Relaxed structures from a DFT study of these cases:
- an O vacancy with added 2 H near the interface of amorphous HfO2 on amorphous InGa3Zn2O8
- an O vacancy near the interface of amorphous HfO2 on amorphous InGa3Zn2O8

They can include metastable forms and reference structures, such as a clean host or a free molecule. Learned potentials proposed many of the starting structures, and made any amorphous part.

A periodic cell (Ga30H2Hf40In10O159Zn20, charge +1, net moment 1 μB), relaxed in r2SCAN:
261
Lattice="11 0 0 0 11 0 0 0 25.96" pbc="T T T"
Ga 0.853 4.841 0.206
O 0.612 1.328 0.36
Ga 1.823 9.342 0.537
O 4.513 5.738 0.722
O 4.313 10.99 0.656
O 0.58 8.009 0.781
O 3.467 8.46 0.909
Zn 4.769 1.895 0.969
O 10.26 5.82 0.954
In 9.705 2.45 1.068
O 7.676 9.974 1.318
Zn 7.264 0.858 1.72
O 1.833 5.517 1.681
O 7.184 5.873 1.681
Zn 7.095 7.972 1.761
In 9.784 9.851 1.797
O 1.032 10.363 1.901
Ga 1.398 1.31 2.098
O 6.21 2.617 2.142
Zn 5.726 4.577 2.064
Ga 4.526 9.777 2.088
O 3.157 2.037 2.153
O 0.58 3.056 2.343
Ga 0.503 6.782 2.267
O 9.07 7.816 2.272
In 3.47 6.783 2.448
O 9.329 0.875 2.45
O 8.868 3.712 2.546
Ga 8.894 5.589 2.496
Zn 2.639 3.855 2.655
O 5.255 8.081 2.845
O 5.78 0.063 3.023
O 1.7 7.861 3.167
O 4.257 4.91 3.351
O 3.342 10.181 3.438
Zn 7.543 2.845 3.635
O 10.574 5.803 3.554
Zn 4.059 1.028 3.671
Ga 1.506 9.682 3.69
Ga 0.181 4.08 3.866
O 1.188 0.782 4.019
O 10.339 9.666 3.959
O 8.124 6.098 4.213
In 9.085 7.966 4.42
In 10.1 0.822 4.466
O 1.92 4.258 4.527
Ga 6.76 10.664 4.506
Ga 5.5 7.87 4.688
O 7.134 8.897 4.688
O 3.502 6.912 4.846
O 8.041 0.99 4.934
O 10.259 2.963 4.998
O 6.605 3.558 5.113
Ga 3.477 5.056 5.114
O 3.742 1.923 5.289
Ga 7.221 5.208 5.5
O 1.706 9.416 5.57
O 5.905 6.446 5.75
In 1.943 1.19 5.98
O 5.96 0.249 6.07
Ga 2.828 8.089 6.065
Zn 5.112 2.865 6.209
O 4.628 8.74 6.295
O 9.81 7.931 6.359
O 10.865 0.312 6.503
Zn 0.069 9.331 6.601
Ga 7.544 1.131 6.793
Ga 10.477 3.413 6.763
O 4.035 4.499 6.788
O 10.691 5.2 7.04
O 8.087 5.185 7.143
Ga 4.806 10.394 7.159
O 1.063 2.601 7.286
O 3.112 0.054 7.436
Zn 5.773 7.366 7.406
O 9.128 2.266 7.492
Ga 9.247 6.605 7.484
O 6.406 2.328 7.651
O 2.106 7.506 7.663
O 8.38 10.727 7.799
Zn 1.052 5.888 8.089
Ga 10.012 0.625 8.153
O 7.55 7.621 8.197
In 7.848 3.699 8.626
O 0.47 9.851 8.63
Ga 4.177 4.76 8.653
O 5.772 10.103 8.687
O 4.595 6.764 8.847
Ga 7.587 9.377 8.89
Ga 2.254 10.387 8.907
Zn 1.805 2.67 8.955
O 10.383 6.923 9.039
O 3.776 2.942 9.166
O 5.988 4.628 9.3
Zn 5.559 2.192 9.4
Ga 2.898 7.444 9.393
O 2.45 5.505 9.508
O 9.575 4.111 9.725
O 3.445 9.226 9.703
Ga 10.877 8.63 9.914
O 1.982 0.804 10.001
O 9.951 0.994 9.999
In 6.353 6.509 10.114
O 9.119 9.127 10.169
O 7.31 2.495 10.322
H 7.341 10.763 10.277
Ga 9.822 5.759 10.403
O 6.606 8.62 10.522
Ga 5.064 9.795 10.508
O 1.406 7.797 10.601
Ga 8.218 0.924 10.733
O 1.364 3.208 10.738
O 4.979 0.829 10.787
Zn 0.494 0.352 11.133
O 8.274 6.454 11.073
In 3.22 2.094 11.249
Ga 2.011 4.928 11.371
H 5.587 0.9 11.546
Ga 8.215 8.27 11.531
O 0.103 5.324 11.64
In 10.437 3.136 11.721
O 3.694 4.096 11.683
O 5.329 6.63 11.944
O 0.144 9.588 11.912
Zn 7.752 3.215 12.191
O 4.862 9.62 12.335
O 7.641 1.103 12.535
Ga 1.156 8.026 12.495
Ga 4.95 5.004 12.587
O 10.913 1.281 12.759
O 2.179 6.308 12.791
O 2.83 0.929 12.904
O 6.349 3.961 13.147
Zn 5.851 8.152 13.161
O 1.288 3.639 13.339
O 7.812 8.435 13.251
O 10.619 7.346 13.363
Zn 3.531 10.181 13.543
Zn 10.32 10.421 13.47
O 9.635 4.134 13.748
Hf 0.243 5.42 13.816
O 2.197 8.609 13.977
Hf 1.495 1.845 14.108
Hf 7.263 0.774 14.444
O 4.325 5.194 14.381
Zn 9.055 7.562 14.558
Hf 3.213 6.899 14.68
O 8.908 10.66 14.794
O 5.596 1.984 14.914
O 4.991 7.893 14.884
O 0.545 10.828 15.027
Hf 5.691 3.985 15.182
O 1.651 5.672 15.317
O 8.399 2.147 15.414
O 3.276 10.498 15.445
O 6.004 10.51 15.368
O 2.932 2.331 15.543
O 10.075 5.921 15.559
O 0.31 2.236 15.734
O 7.287 5.054 15.664
Hf 9.115 4.109 15.808
Hf 9.938 0.845 16.142
O 7.98 7.927 16.096
Hf 1.577 9.457 16.13
Hf 4.453 0.9 16.24
Hf 6.146 8.769 16.472
O 2.724 7.677 16.565
O 10.984 8.095 16.654
O 5.357 3.969 17.141
O 10.931 4.127 17.058
Hf 0.68 6.19 17.053
Hf 1.772 2.982 17.159
O 10.128 10.37 17.511
O 5.908 1.173 17.645
O 5.46 7.123 17.554
O 8.429 4.24 17.727
Hf 9.136 8.49 17.739
O 2.141 10.167 17.833
O 9.48 1.809 17.905
O 3.454 1.875 17.936
Hf 6.839 5.568 17.876
O 4.899 9.676 17.922
O 7.465 9.655 17.918
O 2.167 4.83 17.986
Hf 3.662 8.041 18.444
O 0.987 1.78 18.555
O 8.229 6.84 18.658
Hf 5.249 2.804 18.863
Hf 10.043 3.63 18.911
O 10.741 5.767 18.891
O 1.646 7.513 18.957
Hf 6.395 10.918 19.242
Hf 10.055 0.404 19.275
Hf 2.641 0.491 19.358
O 6.105 4.709 19.512
O 10.132 8.434 19.533
O 3.826 6.427 19.678
O 6.903 2.057 19.818
Hf 1.767 5.615 19.915
O 4.6 0.914 20.012
O 3.213 9.407 20.077
O 8.343 10.786 20.119
O 0.769 10.767 20.172
O 0.717 3.9 20.308
O 8.844 4.521 20.26
Hf 9.459 6.499 20.439
O 9.844 2.072 20.474
O 4.146 3.436 20.457
Hf 0.959 8.757 20.522
O 6.119 9.74 20.951
O 2.327 1.613 21.139
Hf 4.718 5.312 21.225
Hf 7.579 3.27 21.283
O 0.404 6.786 21.254
O 8.039 7.686 21.295
Hf 0.528 2.312 21.552
O 2.632 5.582 21.748
Hf 8.097 9.621 21.817
Hf 4.344 9.039 21.872
O 10.261 9.476 21.921
Hf 4.177 2.009 22.028
O 6.622 4.899 22.028
O 5.279 7.181 22.015
O 2.268 8.428 22.157
O 9.142 5.726 22.445
O 6.195 2.144 22.498
O 4.183 10.958 22.517
O 8.672 2.842 22.937
O 4.218 3.98 22.919
Hf 7.243 6.677 22.939
O 0.456 3.502 23.131
Hf 1.613 6.748 23.089
O 0.419 0.942 23.23
O 7.225 8.696 23.501
O 8.672 10.764 23.489
Hf 10.658 10.152 23.738
Hf 9.626 4.41 23.889
O 0.289 8.192 23.948
O 3.157 1.718 24.024
O 4.283 8.924 24.007
Hf 7.093 2.199 24.394
O 3.099 6.367 24.401
O 0.306 5.791 24.528
O 5.793 5.966 24.459
Hf 3.915 10.86 24.556
O 6.059 0.309 24.653
Hf 1.252 2.193 24.663
O 8.496 6.51 24.711
Hf 4.128 4.489 24.808
O 1.922 10.278 24.938
O 8.032 3.899 25.1
Hf 7.491 9.979 25.153
Hf 4.643 7.459 25.349
O 5.418 3.006 25.395
Hf 10.18 7.36 25.407
O 10.662 3.496 25.516
O 2.32 3.822 25.489
O 9.605 9.418 25.516
Zn 7.185 5.468 25.793
O 8.187 1.254 25.87
O 6.296 8.392 25.95

A periodic cell (Ga30H2Hf40In10O159Zn20, charge +1, net moment 1 μB), relaxed in r2SCAN:
261
Lattice="11 0 0 0 11 0 0 0 25.96" pbc="T T T"
Ga 0.868 4.843 0.201
O 0.623 1.321 0.351
Ga 1.828 9.342 0.53
O 4.305 10.981 0.648
O 4.524 5.732 0.711
O 0.586 8.007 0.779
O 10.273 5.822 0.946
O 3.469 8.451 0.896
Zn 4.773 1.886 0.966
In 9.722 2.433 1.062
O 7.692 9.957 1.32
Zn 7.277 0.843 1.721
O 1.839 5.506 1.68
O 7.185 5.864 1.698
Zn 7.096 7.964 1.775
In 9.788 9.823 1.813
O 1.032 10.351 1.901
Ga 1.401 1.292 2.097
O 3.159 2.022 2.148
O 6.218 2.604 2.127
Zn 5.728 4.565 2.083
Ga 4.521 9.761 2.078
O 0.593 3.037 2.347
Ga 0.509 6.773 2.264
O 9.067 7.788 2.3
In 3.471 6.769 2.438
O 9.335 0.86 2.45
O 8.891 3.71 2.525
Ga 8.904 5.59 2.504
Zn 2.639 3.836 2.673
O 5.249 8.065 2.84
O 5.78 0.038 3
O 1.703 7.851 3.164
O 4.247 4.902 3.356
O 3.343 10.158 3.439
Zn 7.57 2.832 3.603
O 10.59 5.79 3.552
Zn 4.062 1.003 3.658
Ga 1.507 9.666 3.697
Ga 0.175 4.061 3.861
O 1.177 0.756 4.022
O 10.335 9.634 3.976
O 8.169 6.05 4.257
In 10.091 0.789 4.471
O 1.908 4.255 4.544
In 9.092 7.931 4.46
Ga 6.753 10.619 4.484
Ga 5.479 7.843 4.688
O 7.124 8.852 4.686
O 8.027 0.957 4.924
O 3.492 6.913 4.853
O 10.224 2.946 4.983
O 6.615 3.534 5.069
Ga 3.468 5.058 5.13
O 3.721 1.901 5.262
Ga 7.232 5.164 5.518
O 1.688 9.407 5.586
O 5.881 6.382 5.7
O 5.936 0.177 6.045
In 1.934 1.165 5.979
Zn 5.079 2.889 6.118
Ga 2.794 8.065 6.083
O 9.802 7.878 6.422
O 4.609 8.687 6.356
O 10.809 0.303 6.535
Zn 0.043 9.317 6.622
Ga 10.454 3.363 6.745
Ga 7.492 1.119 6.751
O 4.041 4.491 6.809
O 10.581 5.123 7.174
O 7.979 5.151 7.238
Ga 4.776 10.36 7.159
O 1.065 2.605 7.257
Zn 5.714 7.226 7.381
O 3.091 0.047 7.452
O 6.334 2.329 7.547
Ga 9.169 6.571 7.55
O 9.101 2.299 7.561
O 2.047 7.458 7.664
O 8.307 10.768 7.839
Zn 1.008 5.835 8.107
Ga 9.957 0.625 8.188
O 7.473 7.621 8.151
O 0.439 9.798 8.642
In 7.714 3.608 8.668
Ga 4.189 4.662 8.7
O 5.755 10.364 8.742
O 4.564 6.691 8.848
Ga 7.511 9.365 8.819
Zn 1.777 2.617 8.945
Ga 2.214 10.355 8.909
Zn 5.413 1.712 9.145
O 3.762 2.849 9.167
O 10.26 6.772 9.166
Ga 2.875 7.401 9.375
O 5.975 4.599 9.469
O 2.417 5.466 9.497
O 3.451 9.187 9.65
Ga 10.823 8.554 9.897
O 1.937 0.775 10.008
O 9.884 1.002 10.038
O 7.103 2.171 10.128
O 9.067 9.126 10.055
In 6.293 6.531 10.153
O 6.53 8.653 10.429
O 8.971 3.979 10.54
Ga 4.994 9.797 10.538
Ga 9.647 5.717 10.606
O 1.387 7.783 10.593
O 1.277 3.209 10.72
O 4.827 0.777 10.83
Ga 8.189 0.847 10.82
H 7.383 10.56 10.962
Zn 0.434 0.331 11.113
In 3.16 2.124 11.244
O 8.166 6.58 11.186
Ga 1.95 4.951 11.32
H 5.478 0.91 11.534
Ga 8.149 8.42 11.487
Zn 7.37 3.371 11.724
O 3.617 4.13 11.667
O 0.074 5.312 11.668
O 0.067 9.563 11.889
In 10.483 3.126 11.97
O 5.216 6.721 11.954
O 4.872 9.634 12.364
Ga 1.14 8.042 12.484
O 7.904 1.53 12.568
Ga 4.838 5.082 12.571
O 10.939 1.261 12.784
O 2.14 6.315 12.804
O 2.853 0.944 12.912
O 6.289 4.066 13.057
Zn 5.864 8.178 13.184
O 7.802 8.586 13.224
O 1.283 3.604 13.388
O 10.617 7.359 13.381
Zn 10.319 10.41 13.476
Zn 3.544 10.202 13.562
O 9.696 4.128 13.753
Hf 0.29 5.455 13.854
O 2.195 8.646 13.958
Hf 1.558 1.807 14.169
Hf 7.328 0.917 14.392
O 4.303 5.254 14.386
Zn 9.048 7.647 14.513
Hf 3.218 6.964 14.685
O 8.908 10.733 14.773
O 5.636 2.059 14.868
O 4.996 7.956 14.9
O 0.541 10.825 15.017
Hf 5.702 4.055 15.137
O 1.686 5.712 15.341
O 6.051 10.604 15.335
O 8.428 2.198 15.462
O 2.99 2.4 15.544
O 3.265 10.576 15.455
O 7.299 5.12 15.621
O 10.1 5.956 15.559
O 0.385 2.192 15.803
Hf 9.114 4.174 15.798
O 8.002 7.993 16.065
Hf 9.949 0.868 16.161
Hf 4.513 0.951 16.218
Hf 1.579 9.489 16.154
Hf 6.168 8.856 16.454
O 2.746 7.735 16.563
O 0.001 8.122 16.663
O 10.947 4.144 17.042
O 5.385 4 17.1
Hf 0.69 6.215 17.066
Hf 1.807 3.007 17.179
O 5.487 7.192 17.547
O 10.153 10.396 17.519
O 5.945 1.22 17.639
O 8.433 4.278 17.707
Hf 9.149 8.517 17.737
O 9.499 1.827 17.927
O 3.485 1.895 17.932
Hf 6.841 5.619 17.857
O 4.909 9.742 17.894
O 7.486 9.695 17.919
O 2.14 10.186 17.856
O 2.181 4.86 17.993
Hf 3.685 8.086 18.443
O 1.021 1.817 18.589
O 8.245 6.872 18.641
Hf 5.277 2.846 18.847
Hf 10.052 3.654 18.902
O 10.748 5.789 18.884
O 1.662 7.537 18.951
Hf 6.416 10.96 19.248
Hf 10.073 0.425 19.295
Hf 2.667 0.521 19.363
O 6.088 4.769 19.474
O 10.145 8.46 19.531
O 3.842 6.47 19.679
O 6.924 2.096 19.813
Hf 1.783 5.644 19.917
O 4.63 0.941 20.009
O 3.243 9.434 20.073
O 8.358 10.816 20.133
O 8.841 4.542 20.238
O 0.79 10.793 20.187
O 0.72 3.933 20.306
O 4.174 3.453 20.448
Hf 9.473 6.511 20.438
O 9.851 2.101 20.485
Hf 0.973 8.78 20.52
O 6.138 9.752 20.941
O 2.355 1.638 21.142
Hf 4.74 5.329 21.212
O 0.418 6.804 21.247
Hf 7.626 3.267 21.3
O 8.055 7.69 21.293
Hf 0.552 2.336 21.547
O 2.652 5.593 21.742
Hf 8.113 9.627 21.819
Hf 4.365 9.047 21.869
O 10.277 9.486 21.92
Hf 4.207 2.024 22.026
O 6.644 4.9 22.004
O 5.304 7.188 22.016
O 2.289 8.436 22.144
O 9.16 5.719 22.434
O 6.227 2.146 22.497
O 4.205 10.967 22.509
O 4.244 3.989 22.91
Hf 7.26 6.673 22.938
O 8.7 2.84 22.956
O 0.475 3.513 23.13
Hf 1.631 6.756 23.085
O 0.431 0.951 23.219
O 7.249 8.692 23.501
O 8.686 10.767 23.489
Hf 10.675 10.16 23.74
Hf 9.637 4.42 23.904
O 0.306 8.197 23.94
O 3.173 1.723 24.018
O 4.298 8.926 24.002
Hf 7.107 2.193 24.402
O 3.116 6.369 24.391
O 0.324 5.795 24.521
O 5.815 5.964 24.455
Hf 3.924 10.862 24.55
O 6.069 0.303 24.655
Hf 1.267 2.195 24.657
O 8.518 6.485 24.705
Hf 4.144 4.486 24.806
O 1.925 10.278 24.927
O 8.041 3.894 25.111
Hf 7.506 9.975 25.156
Hf 4.658 7.457 25.343
O 5.426 2.997 25.388
Hf 10.195 7.361 25.398
O 10.679 3.495 25.515
O 2.334 3.825 25.479
O 9.616 9.412 25.51
Zn 7.195 5.464 25.807
O 8.2 1.237 25.868
O 6.312 8.384 25.949

A periodic cell (Ga30H2Hf40In10O159Zn20), relaxed in r2SCAN:
261
Lattice="11 0 0 0 11 0 0 0 25.96" pbc="T T T"
Ga 0.87 4.809 0.229
O 0.611 1.298 0.342
Ga 1.826 9.309 0.528
O 4.282 10.98 0.642
O 4.512 5.715 0.729
O 0.629 7.94 0.744
O 3.475 8.444 0.896
Zn 4.759 1.881 0.969
In 9.677 2.459 1.046
O 10.265 5.783 0.955
O 7.68 9.952 1.332
Zn 7.259 0.848 1.702
O 1.838 5.499 1.697
O 7.183 5.867 1.673
Zn 7.109 7.957 1.771
In 9.788 9.851 1.785
O 1.029 10.338 1.876
Ga 1.385 1.309 2.077
O 3.147 2.03 2.137
O 6.212 2.615 2.121
Zn 5.721 4.573 2.08
Ga 4.52 9.764 2.064
O 9.109 7.8 2.241
O 0.577 3.063 2.32
Ga 0.497 6.769 2.264
O 9.334 0.879 2.416
In 3.46 6.782 2.448
O 8.863 3.71 2.542
Ga 8.899 5.587 2.481
Zn 2.655 3.838 2.683
O 5.254 8.082 2.821
O 5.755 0.064 2.966
O 1.681 7.866 3.147
O 4.251 4.921 3.36
O 3.34 10.153 3.426
Zn 7.54 2.823 3.622
O 10.568 5.8 3.556
Zn 4.02 0.994 3.666
Ga 1.491 9.686 3.677
Ga 0.18 4.08 3.853
O 10.323 9.675 3.923
O 1.184 0.788 3.982
O 8.117 6.14 4.164
In 10.09 0.831 4.429
In 9.102 7.978 4.412
Ga 6.748 10.665 4.44
O 1.909 4.286 4.528
O 7.137 8.907 4.632
Ga 5.483 7.916 4.668
O 8.005 1.023 4.841
O 3.486 6.96 4.806
O 10.264 2.965 4.984
O 6.573 3.603 5.053
Ga 3.452 5.115 5.118
O 3.668 1.974 5.218
Ga 7.193 5.252 5.421
O 1.678 9.418 5.539
O 5.864 6.466 5.686
O 5.91 0.247 5.97
In 1.889 1.268 5.978
Ga 2.815 8.118 6.045
Zn 5.014 2.954 6.103
O 4.62 8.756 6.297
O 10.848 0.31 6.415
O 9.768 7.964 6.372
Zn 0.095 9.309 6.645
Ga 7.485 1.166 6.699
Ga 10.389 3.458 6.759
O 4.025 4.577 6.784
O 10.631 5.242 7.011
O 8.008 5.268 7.078
Ga 4.777 10.422 7.126
O 0.963 2.623 7.316
O 3.082 0.104 7.379
O 8.997 2.318 7.392
Zn 5.709 7.294 7.38
O 6.268 2.341 7.493
Ga 9.213 6.633 7.506
O 2.088 7.51 7.612
O 8.339 10.766 7.688
Ga 9.963 0.677 8
Zn 1.005 5.916 8.071
O 7.454 7.686 8.185
In 7.508 3.775 8.464
O 0.525 9.807 8.575
Ga 4.1 4.71 8.709
O 5.812 10.458 8.656
Ga 7.543 9.466 8.816
O 4.564 6.818 8.862
Ga 2.259 10.445 8.896
Zn 1.658 2.644 9.031
O 3.74 2.879 9.046
Zn 5.47 1.64 9.09
O 10.346 6.907 9.069
O 5.898 4.729 9.347
Ga 2.893 7.517 9.342
O 2.393 5.52 9.431
O 9.287 4.164 9.53
O 3.536 9.301 9.563
O 10.221 1.151 9.714
Ga 10.877 8.675 9.916
O 2.021 0.813 10.045
O 9.09 9.242 10.033
O 7.31 2.284 10.083
In 6.317 6.638 10.114
Ga 9.74 5.699 10.423
Ga 9.097 2.454 10.477
O 6.579 8.871 10.475
O 1.456 7.825 10.558
Ga 5.017 10.019 10.598
O 4.988 0.917 10.787
O 1.369 3.236 10.827
O 8.262 6.607 10.993
Zn 0.472 0.471 11.138
In 3.322 2.22 11.135
Ga 1.941 5.004 11.305
Ga 8.196 8.439 11.442
O 3.684 4.293 11.52
O 0.036 5.364 11.656
Zn 6.368 2.144 11.83
O 0.169 9.595 11.78
H 9.137 10.748 11.9
O 5.505 6.582 12.014
H 8.485 0.066 12.226
In 10.533 3.033 12.349
O 4.612 9.437 12.299
Ga 1.209 8.115 12.475
Ga 4.994 4.956 12.581
O 7.144 0.724 12.777
O 2.115 6.383 12.779
O 3.203 1.245 12.941
O 0.319 1.133 13.019
O 5.912 3.482 13.168
Zn 5.845 8.187 13.151
O 7.79 8.504 13.172
O 10.655 7.499 13.44
Zn 10.281 10.424 13.427
O 1.24 3.708 13.504
Zn 3.563 10.377 13.5
O 9.626 4.277 13.8
Hf 0.214 5.568 13.863
O 2.24 8.685 14.01
Hf 1.904 1.969 14.236
O 4.273 5.256 14.298
Zn 9.084 7.875 14.496
Hf 3.228 6.937 14.637
Hf 7.188 0.771 14.651
O 5.048 7.847 14.899
O 8.809 10.621 14.879
O 0.237 10.373 15.114
O 5.484 1.778 15.291
Hf 5.174 3.74 15.29
O 1.645 5.799 15.308
O 2.984 10.953 15.279
O 8.601 2.155 15.38
O 5.966 10.327 15.429
O 3.1 3.02 15.57
O 10.047 5.907 15.646
Hf 8.855 4.183 15.695
O 6.971 4.852 15.664
O 0.76 1.774 15.914
Hf 10.008 0.758 16.13
O 8.064 7.882 16.088
Hf 1.578 9.39 16.102
Hf 4.532 0.387 16.546
Hf 6.213 8.588 16.468
O 2.823 7.707 16.559
O 0.037 8.05 16.79
O 10.982 3.961 16.978
Hf 0.614 6.091 17.036
Hf 1.857 2.962 17.244
O 5.248 3.948 17.294
O 5.472 7.067 17.627
O 10.019 10.327 17.591
O 8.434 4.224 17.693
O 4.82 9.652 17.715
O 6.036 1.082 17.768
Hf 9.147 8.42 17.8
O 2.241 10.205 17.772
O 3.498 1.737 17.91
O 9.556 1.764 17.912
Hf 6.774 5.438 17.893
O 2.15 4.84 18.003
O 7.408 9.511 18.033
Hf 3.657 7.985 18.45
O 1.042 1.761 18.734
O 8.199 6.756 18.669
Hf 10.061 3.58 18.845
Hf 5.274 2.702 18.917
O 10.734 5.706 18.875
O 1.678 7.503 19.016
Hf 10.136 0.405 19.294
Hf 2.651 0.439 19.401
Hf 6.536 10.9 19.362
O 6.159 4.59 19.591
O 10.122 8.334 19.592
O 3.844 6.345 19.678
O 6.962 1.99 19.896
Hf 1.777 5.594 19.925
O 4.635 0.864 20.047
O 3.329 9.359 20.061
O 8.858 4.451 20.224
O 0.82 10.653 20.162
O 8.437 10.746 20.18
O 0.725 3.896 20.311
Hf 9.444 6.417 20.426
O 9.851 2.053 20.509
O 4.132 3.375 20.469
Hf 0.936 8.679 20.57
O 6.184 9.709 21.024
O 2.34 1.548 21.199
Hf 4.725 5.251 21.238
Hf 7.622 3.252 21.305
O 0.398 6.708 21.281
O 8.065 7.631 21.324
Hf 0.554 2.325 21.539
O 2.649 5.54 21.761
Hf 4.377 8.991 21.875
Hf 8.168 9.561 21.864
O 5.301 7.134 22.016
O 10.31 9.434 21.959
Hf 4.191 1.962 22.053
O 6.62 4.851 22.074
O 2.293 8.371 22.152
O 9.13 5.633 22.427
O 6.203 2.108 22.521
O 4.194 10.91 22.525
O 4.219 3.94 22.933
Hf 7.259 6.624 22.945
O 8.668 2.812 22.988
O 0.463 3.492 23.136
Hf 1.624 6.695 23.1
O 0.425 0.927 23.232
O 7.284 8.641 23.54
O 8.715 10.723 23.516
Hf 10.711 10.129 23.774
Hf 9.627 4.386 23.921
O 3.171 1.677 24.043
O 0.301 8.148 23.953
O 4.296 8.879 24.011
Hf 7.092 2.164 24.404
O 3.118 6.333 24.407
O 0.322 5.756 24.543
O 5.812 5.932 24.477
Hf 3.914 10.815 24.554
O 6.061 0.266 24.656
Hf 1.259 2.173 24.655
O 8.533 6.409 24.701
Hf 4.135 4.462 24.819
O 1.903 10.229 24.913
O 8.069 3.825 25.183
Hf 7.511 9.959 25.166
O 5.425 2.98 25.396
Hf 10.19 7.328 25.413
Hf 4.664 7.426 25.36
O 10.688 3.469 25.52
O 2.335 3.795 25.499
O 9.635 9.387 25.538
Zn 7.194 5.408 25.801
O 8.187 1.189 25.861
O 6.307 8.374 25.957
